Relaxed point defects in Bi2Si2O7 (C2/m)

Each is one defect in a periodic cell, named by the atoms that it adds and removes. Nearby atoms may have rearranged, and its site needn't be the most stable one. Unless it was free, the lattice is the bulk crystal's, which may come from another functional.

P in place of one Si atom (Bi16O56PSi15, charge +1), loosely relaxed in r2SCAN:
88
Lattice="5.4396 0 9.297 7.0934 9.2706 0.015 -7.0934 9.2706 -0.015" pbc="T T T"
Bi -0.049 2.851 0.064
Bi -3.521 7.45 0.051
Bi 3.538 7.457 0.061
Bi 0.021 12.11 0.094
O 5.21 6.029 1.084
O -1.893 6.05 1.074
O 1.619 10.634 1.132
O 1.583 1.299 1.235
O 0.702 4.72 1.242
O 1.395 7.947 1.18
O -2.827 9.298 1.247
O -2.097 12.612 1.174
O 4.997 12.631 1.187
O 0.706 13.969 1.238
O 4.302 9.293 1.252
O 1.313 17.321 1.284
P 1.139 0.082 2.04
Si 4.74 4.738 1.977
Si -2.354 4.754 1.966
Si 1.163 9.328 2.003
O 3.143 4.987 2.293
O 3.139 14.232 2.302
O -0.424 9.545 2.387
O 6.715 9.582 2.379
Si 1.552 4.755 2.652
Si -2.03 9.33 2.684
Si 5.079 9.328 2.689
Si 1.548 14.008 2.654
O -1.53 4.723 3.385
O 5.561 4.701 3.399
O 2.034 9.291 3.397
O 9 9.307 3.389
O 1.301 12.609 3.44
O 1.333 3.365 3.455
O 1.081 6.052 3.535
O -2.299 7.941 3.477
O 4.87 7.94 3.483
O -2.515 10.643 3.525
O 4.639 10.641 3.536
O 1.092 15.3 3.543
Bi -0.771 12.093 4.535
Bi 2.721 7.456 4.609
Bi 6.306 12.108 4.575
Bi 2.739 1.846 4.75
Bi -0.829 6.43 4.708
Bi 6.255 6.412 4.741
Bi 2.722 11.065 4.702
Bi 2.726 16.696 4.652
O 4.367 3.209 5.738
O 0.822 7.892 5.769
O 7.877 7.896 5.8
O 0.613 10.582 5.82
O 4.392 12.479 5.77
O 4.104 15.174 5.822
O 4.164 5.908 5.858
O 3.429 9.23 5.897
O 10.512 9.231 5.913
O 7.656 10.59 5.858
O -0.112 13.79 5.887
O 6.972 13.835 5.902
Si 3.907 4.507 6.626
Si 0.356 9.199 6.634
Si 3.898 13.777 6.625
Si 7.421 9.203 6.665
O 2.313 4.263 6.938
O -1.244 8.987 6.963
O 2.314 13.521 6.974
O 5.828 9 7.054
Si 4.221 9.195 7.33
Si 0.717 13.757 7.309
Si 7.82 13.792 7.312
Si 4.254 18.464 7.313
O 4.731 4.526 8.048
O 4.74 13.854 8.04
O 3.993 1.308 8.12
O 0.511 5.918 8.087
O 7.581 5.892 8.103
O 1.169 9.231 8.064
O 8.28 9.229 8.071
O 3.929 10.577 8.141
O 3.748 7.876 8.18
O 0.251 12.471 8.198
O 7.353 12.502 8.203
O 3.793 17.139 8.16
Bi 5.495 6.429 9.207
Bi 1.948 11.058 9.244
Bi 5.428 15.675 9.172
Bi 8.988 11.06 9.262

P in place of one Si atom (Bi16O56PSi15, charge -1), loosely relaxed in r2SCAN:
88
Lattice="5.4396 0 9.297 7.0934 9.2706 0.015 -7.0934 9.2706 -0.015" pbc="T T T"
Bi 3.44 7.502 0.132
Bi -3.562 7.582 0.121
Bi 0.066 12.016 0.075
Bi 0.293 2.71 0.168
O -1.974 5.898 1.049
O 5.18 6.018 1.141
O 1.732 10.724 1.058
O 2.027 1.973 1.218
O 1.412 8.056 1.201
O -2.76 9.435 1.171
O 4.265 9.465 1.219
O 5.08 12.458 1.188
O -2.193 12.597 1.168
O 0.714 4.634 1.26
O 0.712 13.971 1.293
O 1.042 17.318 1.279
Si -2.333 4.577 1.941
Si 4.716 4.709 1.995
Si 1.216 9.466 1.969
O -0.379 9.762 2.28
O 3.167 13.937 2.297
O 3.135 4.961 2.379
O 6.62 9.75 2.47
Si -1.964 9.459 2.601
Si 1.544 4.704 2.681
P 7.678 8.536 2.687
Si 4.952 9.528 2.694
Si 1.581 13.846 2.668
O -1.507 4.636 3.366
O -2.168 8.04 3.358
O 4.731 8.109 3.434
O 8.948 9.173 3.368
O 2.007 9.43 3.405
O 1.236 12.454 3.439
O -1.496 13.956 3.359
O 1.069 6.051 3.469
O -2.497 10.704 3.515
O 1.271 3.398 3.596
O 4.51 10.814 3.576
O 1.296 15.105 3.657
Bi 6.462 6.636 4.487
Bi 2.625 1.766 4.591
Bi 2.816 7.447 4.587
Bi -0.905 12.206 4.641
Bi 2.926 16.658 4.623
Bi -0.734 6.47 4.659
Bi 6.2 12.139 4.662
Bi 2.57 11.066 4.798
O 4.198 3.293 5.689
O 4.305 12.605 5.729
O 4.009 5.99 5.823
O 8.072 7.714 5.802
O 0.826 7.805 5.772
O 7.646 10.399 5.793
O 6.936 4.68 5.878
O 3.453 9.157 5.928
O 0.509 10.476 5.851
O 6.969 13.941 5.934
O 4.235 15.286 5.911
O 3.441 18.44 5.868
Si 3.842 4.597 6.625
Si 7.49 9.02 6.622
Si 3.891 13.877 6.644
Si 0.308 9.086 6.653
O 5.904 8.581 6.852
O 2.281 13.755 6.896
O -1.283 8.787 6.956
O 2.278 4.323 7.062
Si 7.781 4.662 7.266
Si 4.378 9.065 7.283
Si 4.228 18.363 7.31
Si 7.786 13.876 7.365
O 4.76 4.605 7.982
O 4.454 10.481 8.021
O 4.039 1.218 8.091
O 1.083 9.159 8.092
O 8.258 9.159 8.058
O 0.298 12.59 8.087
O 4.672 13.81 8.072
O 0.502 5.98 8.18
O 7.545 5.991 8.171
O 3.75 7.856 8.226
O 7.284 12.542 8.16
O 3.713 17.084 8.185
Bi 9.16 11.131 9.135
Bi 5.368 6.344 9.211
Bi 1.967 11.225 9.185
Bi 5.377 15.649 9.194

P in place of one Si atom (Bi16O56PSi15, atomic moments summing to 0.6 μB), loosely relaxed in r2SCAN:
88
Lattice="5.4396 0 9.297 7.0934 9.2706 0.015 -7.0934 9.2706 -0.015" pbc="T T T"
Bi 0.245 2.727 0.138
Bi 3.451 7.488 0.134
Bi -3.544 7.552 0.084
Bi 0.06 12.009 0.061
O -1.958 5.935 1.061
O 5.194 5.989 1.127
O 1.714 10.722 1.09
O 1.913 1.852 1.176
O 1.403 8.045 1.218
O -2.767 9.411 1.192
O 4.273 9.445 1.228
O 4.953 12.506 1.202
O -2.168 12.565 1.197
O 1.07 17.481 1.178
O 0.719 4.628 1.276
O 0.722 13.94 1.263
Si -2.374 4.633 1.964
Si 4.725 4.692 1.997
Si 1.206 9.45 1.99
O -0.382 9.752 2.345
O 3.143 4.961 2.358
O 3.144 14.123 2.376
P 7.788 8.775 2.537
O 6.624 9.84 2.458
Si -1.98 9.434 2.627
Si 1.56 4.698 2.69
Si 4.949 9.509 2.702
Si 1.545 13.927 2.672
O -1.503 4.646 3.367
O -2.187 8.02 3.388
O 4.802 8.087 3.433
O 8.967 9.266 3.371
O 2.032 9.408 3.414
O -1.518 13.941 3.389
O 1.081 6.045 3.487
O -2.51 10.688 3.542
O 1.268 12.547 3.493
O 1.324 3.385 3.609
O 4.517 10.794 3.586
O 1.132 15.235 3.559
Bi 2.787 7.477 4.554
Bi -0.856 12.106 4.587
Bi 2.873 16.636 4.62
Bi 2.691 1.817 4.738
Bi -0.758 6.467 4.653
Bi 6.31 6.466 4.666
Bi 6.253 12.142 4.651
Bi 2.621 11.084 4.815
O 4.282 3.256 5.726
O 0.842 7.827 5.739
O 4.331 12.572 5.738
O 4.124 5.951 5.774
O 8.042 7.724 5.782
O 7.646 10.416 5.824
O 0.492 10.491 5.839
O 6.926 4.663 5.88
O 3.452 9.169 5.915
O 6.963 13.918 5.926
O 4.178 15.26 5.868
O 3.444 18.409 5.875
Si 3.892 4.583 6.62
Si 7.479 9.019 6.625
Si 0.317 9.094 6.642
Si 3.879 13.854 6.624
O 5.892 8.589 6.859
O 2.271 13.693 6.875
O 2.303 4.335 6.975
O -1.266 8.77 6.962
Si 7.785 4.633 7.281
Si 4.363 9.057 7.28
Si 7.812 13.867 7.339
Si 4.243 18.344 7.316
O 4.76 4.619 8.002
O 4.4 10.46 8.045
O 4.044 1.202 8.088
O 0.524 5.977 8.143
O 8.25 9.135 8.064
O 1.129 9.166 8.06
O 0.27 12.567 8.082
O 4.669 13.827 8.052
O 7.567 5.979 8.153
O 3.749 7.818 8.194
O 7.323 12.544 8.161
O 3.726 17.056 8.186
Bi 9.128 11.118 9.143
Bi 5.404 6.355 9.244
Bi 1.917 11.181 9.211
Bi 5.371 15.613 9.18

One O vacancy (Bi16O55Si16, charge +2), loosely relaxed in r2SCAN:
87
Lattice="5.4396 0 9.297 7.0934 9.2706 0.015 -7.0934 9.2706 -0.015" pbc="T T T"
Bi -0.006 6.438 0.009
Bi -0.007 12.106 0.008
Bi -0.027 2.823 0.068
Bi -0.04 15.708 0.072
O 1.512 10.642 1.044
O -2.039 6.003 1.139
O -5.187 7.886 1.123
O 1.475 7.936 1.064
O -5.185 10.676 1.103
O -2.08 12.533 1.137
O 5.119 5.968 1.169
O 5.104 12.563 1.163
O 0.7 4.635 1.255
O 4.115 9.307 1.251
O 0.699 13.893 1.261
O -3.024 9.295 1.445
Si -4.716 9.285 1.771
Si 1.169 9.298 1.871
Si -2.37 4.645 1.98
Si -2.379 13.893 1.984
O -0.399 9.332 2.315
O 3.129 13.922 2.344
O 3.123 4.668 2.359
Si 1.523 4.649 2.676
Si 1.532 13.891 2.677
Si -1.967 9.298 2.763
Si 3.924 9.3 2.852
O 2.229 9.295 3.187
O -1.527 4.639 3.392
O -4.926 9.289 3.37
O -1.53 13.89 3.393
O 1.144 3.292 3.5
O 1.173 6.008 3.504
O 4.406 7.909 3.5
O 4.379 10.691 3.528
O 1.217 12.532 3.519
O 1.129 15.245 3.497
O -2.275 7.938 3.572
O -2.305 10.642 3.591
Bi 6.298 6.44 4.599
Bi 6.29 12.1 4.604
Bi 2.728 1.82 4.695
Bi -0.826 6.436 4.653
Bi -0.83 12.113 4.661
Bi 2.748 16.721 4.658
Bi 2.73 7.278 4.883
Bi 2.707 11.267 4.935
O 4.283 3.233 5.85
O 0.68 7.898 5.823
O 7.872 7.895 5.755
O 0.634 10.592 5.819
O 7.854 10.614 5.775
O 4.26 15.317 5.844
O 6.971 4.743 5.865
O 4.291 5.928 5.875
O 3.397 9.252 5.9
O 10.505 9.252 5.936
O 4.317 12.624 5.859
O 6.979 13.816 5.852
Si 7.494 9.248 6.589
Si 3.916 4.566 6.689
Si 0.321 9.243 6.663
Si 3.918 13.977 6.68
O 5.887 9.227 6.848
O 2.296 4.61 7.004
O 2.299 13.876 6.983
O -1.262 9.201 7.051
Si 7.773 4.709 7.291
Si 4.311 9.255 7.268
Si 7.762 13.832 7.288
Si 11.321 9.241 7.363
O 8.297 9.249 8.022
O 1.221 9.257 8.037
O 4.729 4.543 8.111
O 0.285 5.921 8.086
O 7.429 6.049 8.127
O 3.977 7.925 8.136
O 3.995 10.613 8.099
O 7.377 12.494 8.113
O 0.277 12.62 8.084
O 4.725 14.002 8.106
O 3.881 1.336 8.17
O 3.845 17.164 8.187
Bi 1.896 7.272 9.02
Bi 1.903 11.272 8.995
Bi 8.984 11.094 9.228
Bi 8.971 7.445 9.286

One Si vacancy (Bi16O56Si15, charge -4), loosely relaxed in r2SCAN:
87
Lattice="5.4396 0 9.297 7.0934 9.2706 0.015 -7.0934 9.2706 -0.015" pbc="T T T"
Bi -0.063 6.343 0.009
Bi 3.615 7.462 0.011
Bi -0.024 12.007 0.119
Bi 0.201 15.703 0.108
Bi 0.126 2.466 0.665
O 1.813 10.649 1.044
O -2.783 9.185 1.148
O -2.169 5.966 1.156
O 1.737 7.938 1.245
O 4.353 9.403 1.179
O -2.242 12.643 1.189
O 4.958 12.57 1.229
O 1.895 16.505 1.191
O 5.015 6.06 1.269
O 0.678 13.903 1.3
O 0.609 4.568 1.376
O 2.112 2.009 1.559
O -0.306 9.427 1.944
Si 1.332 9.352 1.903
Si 4.611 4.717 2.073
Si 4.625 13.915 2.069
O 6.536 10.426 2.402
O 3.031 4.836 2.511
Si -1.841 9.237 2.487
Si 5.1 9.672 2.637
O 3.056 13.94 2.552
Si 1.434 13.903 2.748
Si 1.423 4.744 2.781
O 2.043 18.349 3.276
O -2.022 7.906 3.393
O 1.879 9.416 3.444
O -2.19 10.569 3.352
O 5.494 4.66 3.46
O 5.116 8.272 3.461
O 4.293 10.83 3.489
O 1.064 12.518 3.504
O 5.519 13.948 3.458
O 1.047 3.435 3.65
O 1.031 6.108 3.567
O 0.978 15.22 3.596
Bi 2.608 1.669 3.944
Bi 2.751 16.8 4.407
Bi 2.736 7.564 4.545
Bi 6.211 12.001 4.598
Bi 6.254 6.501 4.72
Bi -0.907 6.422 4.827
Bi 2.563 11.161 4.785
Bi -1.024 12.101 4.751
O 8 10.635 5.588
O 7.966 7.853 5.682
O 4.174 3.311 5.805
O 3.927 5.977 5.767
O 0.493 10.525 5.849
O 4.213 12.535 5.81
O 3.419 18.448 5.787
O 0.973 7.855 5.874
O 3.419 9.268 5.93
O 6.912 13.739 5.888
O 6.939 4.648 5.981
O 4.267 15.19 5.961
Si 7.636 9.286 6.411
O 5.999 9.297 6.488
Si 3.776 4.624 6.667
O -1.288 8.757 6.728
Si 0.3 9.144 6.651
Si 3.894 13.83 6.74
O 2.201 4.423 7.133
O 2.273 13.804 7.069
Si 4.513 9.262 7.173
Si 4.242 18.372 7.189
Si 7.674 13.743 7.321
Si 7.749 4.59 7.41
O 8.286 9.278 7.913
O 4.663 4.742 8.03
O 0.223 5.872 8.039
O 4.35 7.911 8.022
O 4.284 10.6 8.042
O 4.141 1.189 8.071
O 3.817 17.099 8.102
O 7.422 5.966 8.223
O 0.852 9.276 8.179
O 7.254 12.421 8.174
O 4.709 13.738 8.157
O 0.299 12.533 8.25
Bi 9.147 11.066 9.078
Bi 1.862 7.437 9.216
Bi 1.86 11.163 9.273

One Si vacancy (Bi16O56Si15, charge -3, atomic moments summing to 0.9 μB), loosely relaxed in r2SCAN:
87
Lattice="5.4396 0 9.297 7.0934 9.2706 0.015 -7.0934 9.2706 -0.015" pbc="T T T"
Bi 3.476 7.494 0.075
Bi -3.784 7.559 0.121
Bi 0.073 11.975 0.119
Bi 0.162 2.47 0.656
O 1.836 10.702 1.044
O 1.233 16.974 0.95
O -2.07 5.946 1.095
O 5.118 6.028 1.204
O 1.628 8.018 1.243
O -2.787 9.323 1.18
O 4.352 9.482 1.2
O 4.963 12.55 1.188
O -2.196 12.616 1.193
O 0.613 4.596 1.337
O 0.667 13.917 1.266
O 2.162 1.996 1.533
Si 1.315 9.438 1.937
Si 4.663 4.707 2.049
O -0.313 9.636 2.034
Si 4.663 13.917 2.012
O 3.067 4.904 2.401
O 3.071 14.056 2.395
Si -1.852 9.328 2.527
O 6.555 10.482 2.455
Si 1.46 4.771 2.729
Si 5.107 9.729 2.654
Si 1.465 13.913 2.694
O -4.918 8.885 3.201
O 5.51 4.65 3.446
O -1.99 7.952 3.356
O 1.93 9.45 3.448
O -2.296 10.62 3.425
O 5.512 13.944 3.421
O 1.065 6.132 3.52
O 5.101 8.317 3.459
O 4.319 10.888 3.532
O 1.166 12.526 3.474
O 1.104 3.47 3.612
O 1.038 15.225 3.557
Bi 2.522 1.553 3.852
Bi 2.8 7.57 4.525
Bi 2.825 16.691 4.533
Bi 6.223 12.041 4.584
Bi 6.305 6.491 4.684
Bi -0.834 6.433 4.765
Bi 2.567 11.177 4.811
Bi -1.044 12.117 4.761
O 7.739 10.45 5.637
O 8 7.75 5.723
O 4.166 3.309 5.763
O 3.996 5.996 5.76
O 0.969 7.819 5.803
O 0.451 10.482 5.842
O 4.258 12.534 5.805
O 3.449 9.239 5.911
O 6.953 13.818 5.905
O 3.458 18.364 5.858
O 6.938 4.678 5.988
O 4.345 15.207 6.018
Si 7.527 9.114 6.509
Si 3.804 4.631 6.636
Si 0.341 9.09 6.635
Si 3.91 13.828 6.71
O 5.931 8.795 6.786
O -1.228 8.672 6.861
O 2.292 13.781 7.007
O 2.239 4.461 7.122
Si 4.293 18.307 7.248
Si 4.381 9.114 7.269
Si 7.72 13.812 7.336
Si 7.779 4.613 7.402
O 4.706 4.694 7.995
O 8.299 9.198 7.96
O 4.177 1.133 8.109
O 0.276 5.923 8.109
O 3.864 7.85 8.148
O 1.058 9.228 8.1
O 4.348 10.517 8.064
O 7.518 5.989 8.233
O 7.293 12.477 8.173
O 4.689 13.723 8.157
O 3.825 17.036 8.189
O 0.327 12.559 8.252
Bi 9.211 11.084 9.059
Bi 1.953 11.238 9.236
Bi 5.26 6.33 9.25
Bi 5.396 15.634 9.254

One Bi vacancy (Bi15O56Si16, charge -3), loosely relaxed in r2SCAN:
87
Lattice="5.4396 0 9.297 7.0934 9.2706 0.015 -7.0934 9.2706 -0.015" pbc="T T T"
Bi 3.484 7.51 0.047
Bi -0.001 12.05 0.002
Bi -3.759 11.152 0.076
O -2.078 5.921 1.109
O 1.507 10.636 1.133
O 1.543 17.182 1.125
O 5.134 5.958 1.174
O 1.594 7.927 1.209
O -2.799 9.196 1.235
O 4.296 9.371 1.234
O -1.906 12.525 1.229
O 0.801 13.931 1.234
O 1.581 1.344 1.283
O 0.739 4.589 1.307
O 4.589 12.517 1.421
Si -5.894 9.237 1.987
Si 1.201 9.294 1.979
Si -2.304 13.887 1.999
Si 4.584 13.957 2.092
O 3.185 4.551 2.315
O -0.393 9.22 2.387
O 6.697 9.21 2.416
Si 1.582 4.597 2.668
Si -2.01 9.227 2.657
Si 5.084 9.276 2.668
Si 1.449 14.031 2.725
O 3.071 14.312 2.67
O -1.503 4.683 3.39
O 4.662 7.882 3.403
O 2.037 9.339 3.398
O 2.034 18.419 3.431
O 5.574 4.671 3.456
O 1.308 5.949 3.547
O -2.388 7.886 3.5
O -2.375 10.577 3.491
O 1.152 12.661 3.542
O 0.919 15.382 3.469
O 1.231 3.292 3.589
O 4.742 10.558 3.603
Bi -0.76 6.492 4.59
Bi 2.723 7.474 4.647
Bi 2.719 11.082 4.649
Bi 6.292 12.142 4.615
Bi 2.723 16.646 4.641
Bi 2.721 1.715 4.651
Bi 6.196 6.493 4.708
Bi -0.854 12.143 4.674
O 4.218 3.288 5.705
O 4.121 5.943 5.747
O 0.69 10.552 5.693
O 4.292 12.656 5.749
O -0.133 4.667 5.837
O 7.839 7.875 5.793
O 7.808 10.568 5.802
O 4.516 15.378 5.828
O 6.942 4.685 5.903
O 0.779 7.879 5.889
O 3.4 9.336 5.898
O 3.407 18.412 5.862
Si 3.857 4.59 6.626
Si 7.45 9.215 6.635
Si 0.352 9.269 6.627
Si 3.991 14.025 6.569
O 2.368 14.296 6.626
O -1.26 9.193 6.885
O 5.832 9.189 6.9
O 2.255 4.522 6.979
Si 0.853 13.955 7.202
Si 11.33 9.23 7.308
Si 4.24 9.285 7.315
Si 7.744 13.879 7.294
O 0.838 12.513 7.873
O 3.854 1.338 8.007
O 4.702 4.585 7.986
O 0.318 5.953 8.117
O 3.837 7.923 8.088
O 8.236 9.19 8.059
O 1.141 9.368 8.06
O 7.333 12.519 8.063
O 4.641 13.926 8.059
O 7.523 5.92 8.186
O 3.949 10.632 8.158
O 3.886 17.178 8.172
Bi 9.192 11.154 9.217
Bi 5.438 6.082 9.293
Bi 1.956 7.509 9.255
Bi 5.441 15.695 9.292

One interstitial O atom (Bi16O57Si16, charge -2), loosely relaxed in r2SCAN:
89
Lattice="5.4396 0 9.297 7.0934 9.2706 0.015 -7.0934 9.2706 -0.015" pbc="T T T"
Bi 3.539 11.079 0.028
Bi 0.005 6.391 0.099
Bi 0.001 15.763 0.079
O 1.692 7.897 1.087
O -5.434 7.98 1.066
O 1.438 10.6 1.145
O -1.881 12.521 1.111
O 5.014 12.56 1.12
O 1.449 1.397 1.155
O 4.896 5.929 1.222
O -2.121 5.984 1.215
O -2.808 9.295 1.242
O 4.257 9.293 1.248
O 0.72 13.855 1.249
O 0.675 4.566 1.302
Si 1.212 9.205 1.947
Si -5.888 9.284 1.944
Si -2.378 13.798 1.997
Si 4.679 13.865 2.015
O 3.124 4.228 2.319
O -0.379 8.968 2.274
O 6.691 9.056 2.27
O 3.102 13.731 2.458
Si -1.974 9.213 2.647
Si 1.548 4.527 2.694
Si 5.106 9.261 2.652
Si 1.486 13.851 2.694
O 1.992 0.019 3.387
O -1.503 4.594 3.374
O 2.033 9.25 3.366
O -1.56 13.844 3.419
O 1.182 15.253 3.445
O 1.391 5.94 3.456
O -2.432 7.912 3.524
O 4.665 7.956 3.53
O -2.168 10.582 3.5
O 4.883 10.644 3.477
O 1.059 3.247 3.584
O 1.047 12.544 3.566
Bi 2.718 1.762 4.541
Bi -0.856 6.499 4.552
Bi 6.301 6.452 4.621
Bi 2.749 11.157 4.579
Bi 2.726 7.513 4.668
Bi -0.866 12.157 4.815
Bi 6.22 12.204 4.788
Bi 2.718 16.615 4.849
O 0.843 10.694 5.716
O 4.06 12.795 5.699
O 4.364 6.084 5.801
O 0.624 8.003 5.794
O 7.649 8.009 5.788
O 7.949 10.703 5.782
O 4.44 15.35 5.755
O 4.108 3.41 5.87
O -0.094 4.771 5.877
O 10.509 9.269 5.919
O 3.436 9.373 5.884
O -0.012 13.992 5.91
Si 0.38 9.393 6.583
Si 7.456 9.389 6.605
O 2.245 15.073 6.644
Si 3.876 4.795 6.673
Si 3.654 14.069 6.705
O -1.221 9.62 6.882
O 5.867 9.643 6.923
O 2.286 5.057 7.004
Si 4.293 0.094 7.286
Si 0.691 4.829 7.312
Si 4.286 9.391 7.289
Si 0.902 13.945 7.32
O 2.348 13.05 7.54
O 7.196 3.29 8.045
O 8.269 9.292 8.02
O 1.208 9.402 7.994
O 4.689 14.079 8.035
O 3.801 1.396 8.124
O 4.683 4.744 8.098
O 4.072 8.013 8.104
O 7.534 12.706 8.111
O 4.133 17.266 8.129
O 0.205 6.129 8.174
O 3.85 10.696 8.151
O 7.459 5.878 8.375
Bi 1.893 11.347 9.081
Bi 8.999 7.43 9.188
Bi 5.442 12.19 9.19
Bi 5.439 2.811 9.274
Bi 1.955 7.627 9.264

One interstitial Si atom (Bi16O56Si17, charge +4), loosely relaxed in r2SCAN:
89
Lattice="5.4396 0 9.297 7.0934 9.2706 0.015 -7.0934 9.2706 -0.015" pbc="T T T"
Bi -0.071 6.454 0.02
Bi 0.032 15.592 0.024
Bi -3.577 7.528 0.11
Bi 3.546 7.51 0.819
O 1.667 10.7 0.948
O 1.634 1.472 1.004
O 4.825 12.567 1.045
O -1.859 5.991 1.092
O -2.838 9.541 1.211
O 4.294 9.581 1.194
O -2.263 12.497 1.188
O 0.76 13.861 1.226
O -1.868 15.172 1.151
O 0.628 4.57 1.359
O 1.352 8.069 1.383
O 1.601 17.293 1.54
Si -2.359 4.658 1.92
Si 1.187 0.27 2.006
Si 4.672 4.616 2.008
Si 1.163 9.554 2.023
O 3.094 5.035 2.313
O 6.679 9.709 2.333
O -0.414 9.925 2.319
O 3.174 14.304 2.341
Si 5.078 9.541 2.649
Si -1.989 9.554 2.616
Si 1.595 13.886 2.646
Si 1.533 4.662 2.719
O 4.667 8.024 3.119
O -1.458 4.57 3.283
O -2.176 8.069 3.257
O 5.505 4.59 3.43
O 2.009 9.539 3.43
O 1.968 0.312 3.461
O 1.033 5.994 3.547
O 1.436 12.497 3.451
O 1.044 15.171 3.49
O 1.445 3.3 3.61
O 4.632 10.744 3.65
O -2.493 10.7 3.691
Bi 2.72 16.782 3.832
Bi 2.755 7.53 4.531
Bi 6.233 6.323 4.63
Bi -0.757 6.455 4.618
Bi -0.883 12.031 4.652
Bi 6.21 12.187 4.663
Bi 2.647 11.142 4.827
Bi 2.623 1.868 4.902
O 4.339 12.95 5.516
O 0.749 7.839 5.639
O 4.138 5.998 5.749
O 4.399 3.311 5.832
O 8.119 7.69 5.77
O -0.098 4.734 5.886
O 3.442 9.087 5.915
O 7.019 4.747 5.988
O 7.692 10.439 5.959
O 0.441 10.52 5.951
O 3.274 17.966 6.041
O 3.248 15.417 6.101
Si 3.898 4.65 6.627
Si 7.449 9.009 6.618
Si 0.294 9.064 6.645
Si 3.721 13.914 6.649
O 5.888 8.679 6.912
O 2.306 4.386 6.965
Si 9.401 7.348 6.983
O -1.274 8.679 7.027
O 2.306 13.131 6.968
Si 4.32 9.064 7.294
Si 0.891 13.915 7.288
Si 7.809 13.922 7.323
Si 4.259 18.279 7.337
O 8.46 6.147 7.849
O 8.435 8.698 7.912
O 4.014 1.168 7.996
O 1.175 9.085 8.023
O 4.173 10.519 7.989
O 4.688 14.017 7.964
O 4.709 4.733 8.051
O 7.308 12.584 8.12
O 0.479 6 8.187
O 3.589 16.959 8.181
O 3.863 7.838 8.297
O 7.367 3.684 8.439
Bi 1.966 11.142 9.11
Bi 9.084 11.139 9.051
Bi 5.495 2.916 9.288
Bi 5.497 12.031 9.286

One interstitial Bi atom (Bi17O56Si16, charge +3), loosely relaxed in r2SCAN:
89
Lattice="5.4396 0 9.297 7.0934 9.2706 0.015 -7.0934 9.2706 -0.015" pbc="T T T"
Bi -0.038 2.822 0.016
Bi -3.464 7.439 0.044
Bi -0.019 12.031 0.01
O -5.543 10.589 0.882
O -1.887 5.93 1.037
Bi 3.615 7.494 0.955
O 1.646 10.662 0.985
O 4.685 12.549 1.133
O -1.791 15.171 1.12
O -2.858 9.469 1.187
O 4.265 9.606 1.209
O -2.176 12.494 1.179
O 0.722 13.836 1.211
O 0.758 4.627 1.275
O 1.431 7.992 1.408
O 1.625 17.206 1.632
Si 4.643 13.95 1.945
Si 1.171 0.214 1.996
Si 1.172 9.484 2.02
Si -2.348 13.886 1.963
O 3.175 5.096 2.274
O 6.669 9.591 2.318
O -0.421 9.768 2.302
O 3.078 14.37 2.353
Si -2.013 9.484 2.588
Si 5.075 9.485 2.627
Si 1.508 13.888 2.647
Si 1.609 4.681 2.679
O 4.625 7.937 2.996
O -2.273 7.992 3.201
O 5.497 13.892 3.347
O 1.981 0.335 3.415
O 2.011 9.467 3.424
O 1.336 12.495 3.43
O -1.563 13.831 3.4
O 1.56 3.276 3.485
O 0.949 15.171 3.491
O 1.05 5.932 3.575
O -2.486 10.664 3.623
O 4.698 10.593 3.724
Bi 2.634 16.765 3.667
Bi 6.155 6.341 4.639
Bi -0.911 6.372 4.63
Bi 2.621 7.44 4.567
Bi -0.823 12.031 4.604
Bi 6.292 12.089 4.609
Bi 2.688 11.066 4.804
Bi 2.728 1.848 4.875
O 7.782 7.968 5.546
O 0.777 7.795 5.704
O 4.4 3.304 5.751
O 4.075 5.968 5.792
O 0.662 10.507 5.838
O -0.109 13.921 5.835
O 4.044 15.123 5.801
O 3.346 9.119 5.889
O 7.593 10.651 5.943
O 4.499 12.432 5.865
O 6.957 13.916 5.891
O 3.416 18.226 6.019
Si 3.889 4.584 6.624
Si 0.408 9.11 6.614
Si 7.318 9.196 6.574
Si 3.924 13.73 6.638
O 5.767 8.923 6.933
O 2.299 4.289 6.952
Bi 9.391 7.155 6.964
O -1.173 8.922 6.971
O 2.3 13.446 6.951
Si 4.187 9.112 7.293
Si -2.722 9.196 7.335
Si 0.677 13.73 7.27
Si 7.804 13.857 7.298
O 8.271 8.945 7.905
O 4.103 1.379 7.985
O 4.735 4.647 8.032
O 1.25 9.116 8.017
O 0.098 12.435 8.043
O 7.657 5.852 8.126
O 0.526 5.972 8.113
O 3.937 10.507 8.074
O 4.707 13.916 8.075
O 3.817 7.796 8.201
O 7.294 12.579 8.174
O 3.904 17.236 8.372
Bi 8.966 11.12 9.046
Bi 1.909 11.065 9.103
Bi 5.507 6.374 9.275
Bi 5.532 15.611 9.28
